Relaxed structures from a DFT study of Si at the coincidence interface of Ru(0001) with N-terminated TiN(111)

They can include metastable forms and reference structures, such as a clean host or a free molecule. Learned potentials proposed many of the starting structures, and made any amorphous part.

A periodic cell (N52Ru95SiTi39), relaxed in r2SCAN with the first 42 atoms held:
187
Lattice="10.8172 0 0 -5.4086 9.368 0 0 0 21.232" pbc="T T T"
Ti 9.142 0.447 17.533
Ti 2.053 4.12 17.533
Ti -0.006 6.266 17.526
Ti 2.904 6.96 17.526
Ti -2.039 8.423 17.533
Ti 0.849 9.133 17.526
Ti 4.146 1.973 17.613
Ti 7.047 2.635 17.568
Ti -0.863 3.334 17.613
Ti 4.995 4.84 17.568
Ti -2.886 5.515 17.568
Ti 5.872 7.684 17.613
Ti 1.249 1.207 17.658
N 6.658 4.33 18.434
N 5.812 1.442 18.498
N 8.687 2.13 18.496
N 3.737 3.673 18.496
N -1.236 5.042 18.498
N 4.58 6.506 18.498
N -3.269 7.188 18.496
N 1.652 5.78 18.646
N -0.401 7.94 18.646
N 2.496 8.638 18.646
N 2.963 0.699 18.653
N 0.832 2.946 18.653
N 5.36 9.345 18.653
Ru 1.287 4.35 20.306
Ru -1.457 8.971 20.306
Ru 3.917 9.037 20.306
Ru 2.669 1.918 20.371
Ru 5.381 1.933 20.412
Ru 8.085 2.048 20.424
Ru -0.076 2.082 20.371
Ru 3.967 4.235 20.424
Ru 6.658 4.33 20.426
Ru -1.445 4.423 20.412
Ru 2.571 6.641 20.393
Ru 5.22 6.634 20.412
Ru -2.897 6.708 20.424
Ru -0.116 6.714 20.393
Ru -4.254 8.991 20.371
Ru 1.291 9.004 20.393
Ru -0.099 0.438 1.205
Ru 2.6 0.418 1.205
Ru 5.301 0.415 1.219
Ru 8.021 0.429 1.209
Ru -1.431 2.778 1.236
Ru 1.266 2.768 1.209
Ru 3.956 2.754 1.236
Ru -2.806 5.114 1.247
Ru -0.081 5.108 1.222
Ru 2.608 5.106 1.212
Ru 5.313 5.106 1.247
Ru -4.167 7.465 1.236
Ru -1.453 7.455 1.212
Ru 1.256 7.453 1.209
Ru 3.955 7.469 1.221
Ru 6.67 2.776 1.252
Ru 5.327 1.983 3.348
Ru 8.03 1.992 3.347
Ru 1.27 4.332 3.342
Ru -0.09 6.673 3.342
Ru 2.617 6.67 3.342
Ru -1.445 9.006 3.337
Ru 1.267 9.014 3.339
Ru 3.971 9.015 3.333
Ru -0.079 1.991 3.351
Ru 2.614 1.981 3.352
Ru -1.439 4.342 3.356
Ru 3.971 4.327 3.354
Ru 6.674 4.333 3.36
Ru -2.796 6.676 3.352
Ru 5.312 6.672 3.352
Ru -4.148 9.014 3.355
Ru -0.07 0.425 5.5
Ru 2.632 0.434 5.503
Ru 5.333 0.413 5.488
Ru 8.034 0.396 5.476
Ru -1.416 2.779 5.474
Ru 1.267 2.771 5.497
Ru 3.956 2.788 5.476
Ru 6.679 2.777 5.492
Ru -2.762 5.118 5.491
Ru -0.081 5.108 5.524
Ru 2.628 5.117 5.516
Ru 5.322 5.123 5.49
Ru -4.127 7.459 5.502
Ru -1.427 7.459 5.514
Ru 1.272 7.459 5.513
Ru 3.986 7.453 5.517
Ru 5.308 1.989 7.55
Ru 8.061 1.967 7.536
Ru -0.082 1.99 7.613
Ru 2.632 2.002 7.609
Ru 1.286 4.33 7.627
Ru 4.011 4.351 7.641
Ru 6.689 4.37 7.601
Ru -2.765 6.654 7.641
Ru -4.11 9.021 7.62
Ru -1.407 9.029 7.622
Ru 3.998 9.017 7.605
Ru -1.434 4.328 7.664
Ru -0.061 6.672 7.656
Ru 2.63 6.686 7.653
Ru 5.352 6.657 7.656
Ru 1.279 9.022 7.656
Si 6.686 2.775 9.375
Ru 8.072 0.333 9.696
Ru -0.044 0.381 9.666
Ru 2.685 0.496 9.666
Ru 5.4 0.579 9.728
Ru 9.275 2.663 9.686
Ru 1.22 2.768 9.664
Ru 3.932 2.87 9.702
Ru -0.079 5.089 9.727
Ru 2.599 5.152 9.695
Ru 4.03 7.438 9.693
Ru -4.008 7.464 9.692
Ru -1.354 7.502 9.693
Ru 1.285 7.468 9.732
Ru -2.693 5.075 9.822
Ru 5.382 5.15 9.835
N 6.652 4.378 11.42
N -1.266 5.074 11.474
N 1.616 5.78 11.453
N 4.516 6.484 11.481
N -0.415 7.91 11.503
N 2.456 8.632 11.481
N 10.767 0.027 11.634
N 2.883 0.694 11.645
N 5.806 1.405 11.581
N 8.717 2.171 11.588
N 0.841 2.914 11.63
N 3.701 3.583 11.584
N -3.376 7.247 11.601
Ti 4.565 0.208 12.53
Ti -0.43 1.725 12.5
Ti 2.483 2.379 12.524
Ti 5.39 3.093 12.487
Ti 8.298 3.87 12.5
Ti 6.169 6.026 12.496
Ti -1.706 6.757 12.534
Ti 4.109 8.171 12.545
Ti -3.806 8.901 12.529
Ti 7.484 0.953 12.551
Ti 0.393 4.596 12.563
Ti 3.274 5.271 12.551
Ti 1.224 7.445 12.582
N 7.05 2.658 13.827
N -0.858 3.371 13.849
N 4.981 4.817 13.816
N -2.93 5.53 13.831
N -0.022 6.247 13.835
N 2.898 6.969 13.83
N 0.812 9.128 13.843
N 9.135 0.478 13.859
N 1.228 1.21 13.901
N 4.148 1.932 13.861
N 2.056 4.092 13.858
N 5.806 7.691 13.86
N -2.094 8.415 13.873
Ti 5.809 1.429 15.046
Ti 8.726 2.163 15.046
Ti 3.731 3.623 15.046
Ti 6.643 4.335 15.013
Ti -1.237 5.055 15.048
Ti 1.658 5.793 15.048
Ti 4.546 6.51 15.04
Ti -0.412 7.91 15.044
Ti 2.465 8.64 15.05
Ti 10.799 0.007 15.078
Ti 2.908 0.728 15.079
Ti 0.819 2.894 15.076
Ti -3.336 7.21 15.052
N 7.486 0.964 16.241
N 5.396 3.126 16.215
N 8.314 3.849 16.214
N 3.315 5.289 16.244
N 6.231 6.016 16.218
N -1.673 6.737 16.243
N 4.571 0.246 16.258
N -0.412 1.689 16.289
N 2.483 2.397 16.288
N 0.408 4.571 16.259
N 1.241 7.453 16.268
N 4.151 8.174 16.261
N -3.758 8.906 16.288

A periodic cell (N52Ru95SiTi39), relaxed in r2SCAN with the first 42 atoms held:
187
Lattice="10.8172 0 0 -5.4086 9.368 0 0 0 21.232" pbc="T T T"
Ti 9.142 0.447 17.533
Ti 2.053 4.12 17.533
Ti -0.006 6.266 17.526
Ti 2.904 6.96 17.526
Ti -2.039 8.423 17.533
Ti 0.849 9.133 17.526
Ti 4.146 1.973 17.613
Ti 7.047 2.635 17.568
Ti -0.863 3.334 17.613
Ti 4.995 4.84 17.568
Ti -2.886 5.515 17.568
Ti 5.872 7.684 17.613
Ti 1.249 1.207 17.658
N 6.658 4.33 18.434
N 5.812 1.442 18.498
N 8.687 2.13 18.496
N 3.737 3.673 18.496
N -1.236 5.042 18.498
N 4.58 6.506 18.498
N -3.269 7.188 18.496
N 1.652 5.78 18.646
N -0.401 7.94 18.646
N 2.496 8.638 18.646
N 2.963 0.699 18.653
N 0.832 2.946 18.653
N 5.36 9.345 18.653
Ru 1.287 4.35 20.306
Ru -1.457 8.971 20.306
Ru 3.917 9.037 20.306
Ru 2.669 1.918 20.371
Ru 5.381 1.933 20.412
Ru 8.085 2.048 20.424
Ru -0.076 2.082 20.371
Ru 3.967 4.235 20.424
Ru 6.658 4.33 20.426
Ru -1.445 4.423 20.412
Ru 2.571 6.641 20.393
Ru 5.22 6.634 20.412
Ru -2.897 6.708 20.424
Ru -0.116 6.714 20.393
Ru -4.254 8.991 20.371
Ru 1.291 9.004 20.393
Ru -0.107 0.438 1.218
Ru 2.596 0.42 1.211
Ru 5.297 0.417 1.229
Ru 8.015 0.434 1.217
Ru -1.44 2.775 1.245
Ru 1.263 2.767 1.207
Ru 3.953 2.752 1.238
Ru -0.086 5.108 1.221
Ru 2.604 5.107 1.213
Ru 5.309 5.106 1.249
Ru -4.172 7.464 1.24
Ru -1.458 7.457 1.213
Ru 1.251 7.453 1.207
Ru 3.951 7.468 1.222
Ru 6.667 2.774 1.254
Ru -2.813 5.111 1.256
Ru 1.261 4.332 3.341
Ru -0.1 6.675 3.339
Ru 2.606 6.668 3.344
Ru -1.451 9.009 3.344
Ru 1.251 9.013 3.34
Ru 3.953 9.017 3.342
Ru -0.093 1.995 3.357
Ru 2.609 1.984 3.359
Ru 5.318 1.983 3.359
Ru 8.015 1.995 3.385
Ru -1.449 4.341 3.355
Ru 3.962 4.326 3.362
Ru 6.662 4.33 3.365
Ru -2.808 6.67 3.355
Ru 5.3 6.666 3.358
Ru -4.16 9.013 3.358
Ru -0.093 0.416 5.492
Ru 2.61 0.434 5.497
Ru 5.305 0.427 5.523
Ru 8.02 0.436 5.492
Ru -1.459 2.76 5.497
Ru 1.255 2.771 5.498
Ru 3.957 2.772 5.503
Ru 6.673 2.771 5.511
Ru -2.807 5.11 5.507
Ru -0.092 5.114 5.515
Ru 2.606 5.117 5.515
Ru 5.322 5.115 5.513
Ru -4.149 7.457 5.499
Ru -1.446 7.456 5.512
Ru 1.252 7.457 5.516
Ru 3.962 7.457 5.521
Ru -0.096 1.961 7.596
Ru 2.603 1.997 7.612
Ru 1.257 4.325 7.619
Ru 3.984 4.346 7.638
Ru -1.464 4.351 7.633
Ru -2.801 6.645 7.633
Ru -0.086 6.668 7.645
Ru 2.606 6.685 7.65
Ru -4.149 9.017 7.608
Ru -1.455 9.012 7.624
Ru 3.963 9.032 7.625
Ru 5.322 1.989 7.668
Si 7.977 2.022 7.656
Ru 6.672 4.336 7.692
Ru 5.316 6.667 7.652
Ru 1.25 9.028 7.656
Ru 9.274 2.654 9.617
Ru -0.061 0.377 9.668
Ru 2.628 0.479 9.664
Ru 5.286 0.454 9.71
Ru 1.177 2.761 9.66
Ru 3.876 2.863 9.679
Ru -0.124 5.081 9.7
Ru 2.561 5.149 9.693
Ru 1.247 7.45 9.71
Ru 3.991 7.444 9.701
Ru -4.046 7.466 9.687
Ru -1.4 7.462 9.687
Ru 7.998 0.374 9.758
Ru -2.716 5.076 9.796
Ru 5.307 5.202 9.793
Ru 6.532 2.726 9.918
N 6.648 4.353 11.327
N 5.837 1.415 11.491
N 8.765 2.148 11.542
N -1.246 5.08 11.476
N 1.645 5.79 11.471
N 4.539 6.482 11.483
N -0.404 7.939 11.478
N 2.48 8.635 11.459
N 10.782 0.024 11.636
N 2.913 0.691 11.636
N 0.859 2.912 11.629
N 3.719 3.579 11.583
N -3.358 7.245 11.584
Ti 7.515 0.96 12.548
Ti -0.407 1.724 12.497
Ti 2.504 2.377 12.512
Ti 5.405 3.101 12.489
Ti 8.336 3.86 12.471
Ti 0.414 4.6 12.543
Ti 3.293 5.268 12.534
Ti 6.2 6.014 12.496
Ti -1.679 6.766 12.526
Ti 4.13 8.164 12.546
Ti -3.785 8.898 12.511
Ti 4.593 0.227 12.558
Ti 1.242 7.452 12.576
N 7.064 2.66 13.803
N -0.849 3.372 13.838
N 4.994 4.81 13.811
N -2.918 5.519 13.808
N -0.01 6.251 13.825
N 2.911 6.97 13.827
N 5.823 7.683 13.85
N 0.832 9.138 13.829
N 9.15 0.48 13.854
N 1.244 1.21 13.9
N 4.165 1.937 13.851
N 2.067 4.094 13.856
N -2.076 8.418 13.859
Ti 5.821 1.43 15.039
Ti 8.729 2.164 15.039
Ti 3.742 3.62 15.04
Ti 6.657 4.33 15.003
Ti -1.237 5.057 15.032
Ti 1.665 5.797 15.042
Ti 4.556 6.508 15.037
Ti -3.324 7.21 15.04
Ti -0.398 7.916 15.042
Ti 2.468 8.645 15.044
Ti 10.81 0.004 15.072
Ti 2.915 0.729 15.078
Ti 0.823 2.896 15.072
N 7.493 0.964 16.24
N 5.404 3.127 16.212
N 8.322 3.849 16.21
N 3.321 5.289 16.239
N 6.239 6.014 16.21
N -1.665 6.738 16.238
N 4.577 0.247 16.256
N -0.406 1.688 16.285
N 2.488 2.398 16.284
N 0.413 4.572 16.254
N 1.247 7.453 16.266
N 4.158 8.172 16.255
N -3.751 8.905 16.284

A periodic cell (N52Ru95SiTi39), relaxed in r2SCAN with the first 42 atoms held:
187
Lattice="10.8172 0 0 -5.4086 9.368 0 0 0 21.232" pbc="T T T"
Ti 9.142 0.447 17.533
Ti 2.053 4.12 17.533
Ti -0.006 6.266 17.526
Ti 2.904 6.96 17.526
Ti -2.039 8.423 17.533
Ti 0.849 9.133 17.526
Ti 4.146 1.973 17.613
Ti 7.047 2.635 17.568
Ti -0.863 3.334 17.613
Ti 4.995 4.84 17.568
Ti -2.886 5.515 17.568
Ti 5.872 7.684 17.613
Ti 1.249 1.207 17.658
N 6.658 4.33 18.434
N 5.812 1.442 18.498
N 8.687 2.13 18.496
N 3.737 3.673 18.496
N -1.236 5.042 18.498
N 4.58 6.506 18.498
N -3.269 7.188 18.496
N 1.652 5.78 18.646
N -0.401 7.94 18.646
N 2.496 8.638 18.646
N 2.963 0.699 18.653
N 0.832 2.946 18.653
N 5.36 9.345 18.653
Ru 1.287 4.35 20.306
Ru -1.457 8.971 20.306
Ru 3.917 9.037 20.306
Ru 2.669 1.918 20.371
Ru 5.381 1.933 20.412
Ru 8.085 2.048 20.424
Ru -0.076 2.082 20.371
Ru 3.967 4.235 20.424
Ru 6.658 4.33 20.426
Ru -1.445 4.423 20.412
Ru 2.571 6.641 20.393
Ru 5.22 6.634 20.412
Ru -2.897 6.708 20.424
Ru -0.116 6.714 20.393
Ru -4.254 8.991 20.371
Ru 1.291 9.004 20.393
Ru -0.107 0.437 1.208
Ru 2.594 0.42 1.208
Ru 5.291 0.415 1.216
Ru 8.015 0.432 1.206
Ru -1.44 2.776 1.237
Ru 1.258 2.767 1.208
Ru 3.95 2.752 1.237
Ru 6.662 2.776 1.245
Ru -2.815 5.113 1.244
Ru -0.087 5.106 1.216
Ru 2.601 5.104 1.206
Ru 5.307 5.104 1.244
Ru -4.175 7.465 1.238
Ru -1.463 7.457 1.206
Ru 1.248 7.453 1.214
Ru 3.949 7.471 1.216
Ru 8.012 1.996 3.345
Ru 1.255 4.328 3.341
Ru 3.959 4.323 3.346
Ru -2.817 6.67 3.345
Ru -0.109 6.67 3.332
Ru 2.604 6.668 3.332
Ru -1.461 9.008 3.341
Ru 1.25 9.019 3.332
Ru 3.949 9.021 3.34
Ru -0.101 1.993 3.355
Ru 2.602 1.981 3.355
Ru 5.313 1.991 3.351
Ru -1.463 4.336 3.352
Ru 6.657 4.33 3.36
Ru 5.303 6.663 3.351
Ru -4.167 9.014 3.355
Ru -0.105 0.424 5.499
Ru 2.602 0.43 5.498
Ru 5.275 0.444 5.482
Ru 8.02 0.431 5.483
Ru -1.462 2.759 5.501
Ru 1.243 2.772 5.499
Ru 3.944 2.779 5.5
Ru 6.653 2.775 5.51
Ru -2.813 5.107 5.511
Ru -0.105 5.081 5.482
Ru 2.597 5.1 5.482
Ru 5.309 5.111 5.511
Ru -4.151 7.456 5.501
Ru -1.466 7.462 5.483
Ru 1.246 7.454 5.488
Ru 3.979 7.47 5.482
Ru -0.115 6.644 7.542
Ru 2.629 6.679 7.542
Ru 1.226 9.038 7.542
Ru -0.108 1.981 7.614
Ru 2.595 1.994 7.614
Ru 5.301 2.018 7.637
Ru 7.982 1.971 7.646
Ru -1.481 4.314 7.637
Ru 1.255 4.332 7.617
Ru 3.95 4.362 7.646
Ru -2.781 6.659 7.646
Ru 5.33 6.659 7.637
Ru -4.154 9.016 7.614
Ru -1.46 9.006 7.617
Ru 3.946 9.021 7.617
Ru 6.655 4.33 7.684
Si 1.247 7.454 9.39
Ru 7.936 0.226 9.718
Ru -0.089 0.371 9.665
Ru 2.638 0.469 9.665
Ru 5.277 0.523 9.668
Ru -1.505 2.655 9.695
Ru 1.193 2.784 9.665
Ru 3.876 2.868 9.694
Ru -0.176 5.04 9.668
Ru 2.46 5.274 9.716
Ru 4.047 7.427 9.667
Ru -4.039 7.469 9.694
Ru -1.25 7.492 9.717
Ru 6.588 2.736 9.794
Ru -2.748 5.069 9.791
Ru 5.307 5.187 9.794
N 6.659 4.33 11.321
N 5.845 1.418 11.482
N -1.227 5.084 11.483
N 4.542 6.493 11.481
N 10.788 0.03 11.637
N 2.91 0.69 11.637
N 8.78 2.185 11.593
N 0.868 2.905 11.637
N 3.739 3.567 11.592
N 1.686 5.779 11.577
N -3.359 7.242 11.591
N -0.418 7.915 11.575
N 2.48 8.668 11.576
Ti 4.594 0.216 12.54
Ti 7.528 0.978 12.541
Ti -0.393 1.723 12.523
Ti 2.517 2.374 12.522
Ti 5.426 3.087 12.491
Ti 8.354 3.886 12.49
Ti 0.439 4.601 12.541
Ti 3.321 5.256 12.539
Ti 6.199 6.023 12.491
Ti -1.688 6.761 12.541
Ti 4.127 8.178 12.539
Ti -3.782 8.896 12.523
Ti 1.25 7.455 12.613
N 7.07 2.662 13.818
N 5.007 4.81 13.817
N -2.919 5.521 13.817
N -0.005 6.245 13.847
N 2.924 6.971 13.847
N 0.83 9.145 13.848
N 9.158 0.486 13.871
N 1.249 1.208 13.907
N 4.172 1.933 13.856
N -0.839 3.377 13.857
N 2.078 4.088 13.871
N 5.824 7.683 13.855
N -2.079 8.419 13.871
Ti 5.82 1.429 15.045
Ti 8.731 2.17 15.049
Ti 3.75 3.617 15.049
Ti 6.659 4.331 15.009
Ti -1.228 5.056 15.044
Ti 4.565 6.508 15.043
Ti -3.324 7.206 15.049
Ti 0 0.001 15.081
Ti 2.918 0.729 15.082
Ti 0.829 2.893 15.082
Ti 1.672 5.793 15.058
Ti -0.4 7.917 15.059
Ti 2.476 8.65 15.059
N 7.494 0.966 16.245
N 5.406 3.129 16.217
N 8.325 3.848 16.218
N 3.326 5.289 16.244
N 6.243 6.016 16.217
N -1.663 6.737 16.245
N 4.579 0.248 16.261
N -0.403 1.689 16.289
N 2.492 2.398 16.289
N 0.416 4.572 16.261
N 1.249 7.453 16.272
N 4.162 8.173 16.261
N -3.749 8.905 16.29

A periodic cell (N52Ru95SiTi39), relaxed in r2SCAN with the first 42 atoms held:
187
Lattice="10.8172 0 0 -5.4086 9.368 0 0 0 21.232" pbc="T T T"
Ti 9.142 0.447 17.533
Ti 2.053 4.12 17.533
Ti -0.006 6.266 17.526
Ti 2.904 6.96 17.526
Ti -2.039 8.423 17.533
Ti 0.849 9.133 17.526
Ti 4.146 1.973 17.613
Ti 7.047 2.635 17.568
Ti -0.863 3.334 17.613
Ti 4.995 4.84 17.568
Ti -2.886 5.515 17.568
Ti 5.872 7.684 17.613
Ti 1.249 1.207 17.658
N 6.658 4.33 18.434
N 5.812 1.442 18.498
N 8.687 2.13 18.496
N 3.737 3.673 18.496
N -1.236 5.042 18.498
N 4.58 6.506 18.498
N -3.269 7.188 18.496
N 1.652 5.78 18.646
N -0.401 7.94 18.646
N 2.496 8.638 18.646
N 2.963 0.699 18.653
N 0.832 2.946 18.653
N 5.36 9.345 18.653
Ru 1.287 4.35 20.306
Ru -1.457 8.971 20.306
Ru 3.917 9.037 20.306
Ru 2.669 1.918 20.371
Ru 5.381 1.933 20.412
Ru 8.085 2.048 20.424
Ru -0.076 2.082 20.371
Ru 3.967 4.235 20.424
Ru 6.658 4.33 20.426
Ru -1.445 4.423 20.412
Ru 2.571 6.641 20.393
Ru 5.22 6.634 20.412
Ru -2.897 6.708 20.424
Ru -0.116 6.714 20.393
Ru -4.254 8.991 20.371
Ru 1.291 9.004 20.393
Ru -0.108 0.437 1.21
Ru 2.594 0.419 1.211
Ru 5.293 0.414 1.221
Ru 8.014 0.429 1.211
Ru -1.442 2.777 1.244
Ru 1.258 2.768 1.21
Ru 3.951 2.754 1.244
Ru -0.086 5.108 1.22
Ru 2.6 5.107 1.21
Ru -4.174 7.462 1.244
Ru -1.46 7.457 1.211
Ru 1.248 7.453 1.21
Ru 3.947 7.47 1.22
Ru 6.66 2.778 1.253
Ru -2.817 5.111 1.253
Ru 5.31 5.104 1.253
Ru 1.254 4.332 3.343
Ru -0.106 6.673 3.346
Ru 2.601 6.671 3.346
Ru -1.456 9.008 3.343
Ru 1.25 9.015 3.346
Ru 3.948 9.017 3.342
Ru -0.101 1.993 3.357
Ru 2.603 1.983 3.356
Ru 5.31 1.981 3.355
Ru 8.011 1.992 3.355
Ru -1.452 4.338 3.355
Ru 3.956 4.326 3.355
Ru 6.657 4.33 3.387
Ru -2.814 6.671 3.355
Ru 5.296 6.671 3.355
Ru -4.166 9.013 3.356
Ru -0.103 0.423 5.495
Ru 2.601 0.433 5.495
Ru 5.3 0.435 5.524
Ru 8.004 0.426 5.513
Ru -1.457 2.763 5.498
Ru 1.241 2.77 5.495
Ru 3.944 2.773 5.498
Ru 6.647 2.782 5.501
Ru -2.816 5.1 5.503
Ru -0.109 5.107 5.524
Ru 2.599 5.116 5.513
Ru 5.317 5.114 5.5
Ru -4.156 7.458 5.498
Ru -1.455 7.452 5.513
Ru 1.246 7.454 5.511
Ru 3.957 7.454 5.524
Ru -0.109 1.98 7.605
Ru 2.594 1.996 7.605
Ru 7.99 2.012 7.641
Ru 1.253 4.327 7.618
Ru 3.981 4.335 7.643
Ru -2.822 6.645 7.642
Ru -0.096 6.671 7.649
Ru 2.595 6.683 7.649
Ru -4.152 9.015 7.605
Ru -1.463 9.01 7.618
Ru 1.24 9.007 7.649
Ru 3.95 9.023 7.62
Ru 5.291 2.011 7.658
Ru -1.47 4.309 7.657
Si 6.655 4.331 7.676
Ru 5.327 6.672 7.658
Ru -0.073 0.376 9.658
Ru 8.001 0.37 9.683
Ru 2.628 0.48 9.658
Ru 5.289 0.462 9.692
Ru -1.495 2.654 9.69
Ru 1.187 2.769 9.658
Ru 3.871 2.859 9.689
Ru -0.13 5.081 9.691
Ru 2.549 5.146 9.683
Ru 3.987 7.45 9.695
Ru -4.046 7.478 9.69
Ru -1.406 7.478 9.683
Ru 1.243 7.454 9.742
Ru 6.562 2.735 9.881
Ru -2.735 5.045 9.881
Ru 5.319 5.212 9.885
N 6.658 4.329 11.272
N 5.862 1.446 11.453
N -1.262 5.083 11.454
N 1.653 5.79 11.472
N 4.559 6.463 11.454
N -0.389 7.937 11.468
N 2.49 8.631 11.469
N 10.785 0.017 11.629
N 2.922 0.693 11.628
N 8.781 2.181 11.586
N 0.859 2.913 11.629
N 3.736 3.565 11.588
N -3.357 7.244 11.585
Ti 4.603 0.23 12.547
Ti 7.54 0.954 12.53
Ti -0.394 1.711 12.507
Ti 2.507 2.378 12.507
Ti 5.413 3.083 12.541
Ti 8.361 3.875 12.54
Ti 0.421 4.601 12.547
Ti 3.296 5.255 12.527
Ti 6.206 6.034 12.54
Ti -1.674 6.781 12.53
Ti 4.135 8.16 12.548
Ti -3.773 8.901 12.506
Ti 1.25 7.454 12.575
N 4.172 1.935 13.846
N 7.072 2.655 13.811
N -0.841 3.374 13.847
N 5.001 4.809 13.811
N -2.915 5.527 13.81
N -0.007 6.253 13.822
N 2.918 6.964 13.823
N 5.828 7.681 13.846
N 0.839 9.142 13.822
N 9.159 0.473 13.85
N 1.25 1.207 13.898
N 2.068 4.093 13.851
N -2.069 8.425 13.85
Ti 5.83 1.43 15.038
Ti 8.726 2.164 15.037
Ti 3.748 3.623 15.037
Ti 6.659 4.33 15.017
Ti -1.235 5.063 15.037
Ti 1.67 5.799 15.039
Ti 4.562 6.498 15.038
Ti -3.317 7.204 15.036
Ti -0.393 7.915 15.039
Ti 2.472 8.644 15.039
Ti 2.927 0.732 15.07
Ti 0.822 2.898 15.07
Ti 5.408 9.361 15.07
N 7.497 0.96 16.241
N 5.406 3.126 16.214
N 8.327 3.848 16.214
N 3.32 5.289 16.241
N 6.242 6.017 16.214
N -1.66 6.742 16.241
N 4.581 0.247 16.254
N -0.402 1.684 16.283
N 2.488 2.399 16.283
N 0.415 4.573 16.254
N 1.249 7.453 16.265
N 4.161 8.17 16.254
N -3.746 8.908 16.283
